Relaxed point defects in Cd3BeSe4 (P-43m)

Each is one defect in a periodic cell, named by the atoms that it adds and removes. Nearby atoms may have rearranged, and its site needn't be the most stable one. Unless it was free, the lattice is the bulk crystal's, which may come from another functional.

One interstitial Si atom (Be8Cd24Se32Si), relaxed in r2SCAN+rVV10 with the lattice free:
65
Lattice="-0.0281 11.6851 -0.0368 -0.0279 -0.0368 11.6851 11.9349 11.6202 11.62" pbc="T T T"
Se 1.314 7.084 1.306
Se 1.291 1.355 1.353
Cd 2.988 5.812 2.933
Cd -0.004 8.659 2.939
Cd 2.754 11.751 3.103
Se 1.302 4.52 4.518
Se 4.622 7.139 4.512
Se 1.219 10.295 4.61
Se 4.601 12.949 4.56
Cd 2.988 2.935 5.81
Cd 2.967 8.711 5.83
Be 5.935 11.653 5.832
Se 1.314 1.308 7.082
Se 4.622 4.514 7.137
Se 1.282 7.113 7.111
Se 4.625 10.318 7.144
Se 7.273 12.952 7.15
Cd 2.785 11.528 8.584
Cd 8.867 17.44 8.647
Cd -0.004 2.941 8.657
Cd 2.967 5.832 8.709
Cd 5.992 8.731 8.729
Cd 5.879 14.542 8.727
Se 7.655 10.21 10.208
Se 4.113 13.148 10.172
Se 1.22 4.612 10.293
Se 4.625 7.147 10.316
Se 1.219 10.306 10.304
Se 7.247 16.149 10.319
Cd 2.785 8.586 11.526
Cd 9.18 14.748 11.467
Be 11.891 17.498 11.604
Cd 2.754 3.105 11.749
Be 5.935 5.834 11.651
Be -0.031 11.67 11.668
Be 7.036 11.657 11.655
Cd 9.075 20.289 11.679
Si 5.052 12.205 12.203
Se 4.602 4.562 12.947
Se 7.273 7.152 12.95
Se 10.68 21.944 12.937
Se 7.977 13.046 13.044
Se 10.587 16.293 12.986
Se 4.114 10.174 13.146
Cd 5.606 14.041 14.039
Cd 5.879 8.729 14.54
Cd 11.817 14.553 14.55
Cd 8.733 17.388 14.595
Cd 9.18 11.469 14.746
Se 7.02 15.995 15.993
Se 7.247 10.321 16.147
Se 10.491 18.709 16.118
Se 10.587 12.988 16.291
Cd 8.867 8.649 17.438
Cd 8.733 14.597 17.386
Be 5.914 17.394 17.391
Be 11.857 17.433 17.43
Be 11.891 11.607 17.496
Se 10.491 16.12 18.707
Se 7.223 18.731 18.729
Se 10.532 21.934 18.676
Cd 9.076 11.681 20.287
Cd 11.813 20.314 20.312
Se 10.68 12.939 21.942
Se 10.532 18.678 21.932
